Relaxed structures from a DFT study of gaseous Mo(O)MeCl; name: chloro(methyl)oxomolybdenum

They can include metastable forms and fragments. An ion may have rearranged or come apart. Learned potentials proposed many of the starting structures.

The neutral form of Mo(O)MeCl (1 C, 1 Cl, 3 H, 1 Mo and 1 O atoms, triplet), relaxed in ωB97X-D3(BJ):
7
pbc="F F F"
Mo -0.134 -1.032 -0.426
O 0.595 -1.412 -1.856
C 0.203 0.938 0.255
H -0.749 1.472 0.359
H 0.838 1.493 -0.44
H 0.692 0.922 1.236
Cl -1.446 -2.382 0.871

The cation of Mo(O)MeCl (1 C, 1 Cl, 3 H, 1 Mo and 1 O atoms, charge +1, doublet), relaxed in ωB97X-D3(BJ):
7
pbc="F F F"
Mo 0.31 -1.111 -0.096
O 0.926 -1.155 -1.59
C 0.069 0.854 0.315
H -0.814 1.045 0.929
H 0.144 1.554 -0.515
H 0.993 0.917 0.945
Cl -1.628 -2.104 0.013

The anion of Mo(O)MeCl (1 C, 1 Cl, 3 H, 1 Mo and 1 O atoms, charge -1, doublet), relaxed in ωB97X-D3(BJ):
7
pbc="F F F"
Mo -0.207 -1.082 -0.28
O 0.427 -1.637 -1.722
C 0.244 0.993 0.133
H -0.354 1.667 -0.495
H 1.308 1.187 -0.055
H 0.043 1.251 1.181
Cl -1.461 -2.378 1.237
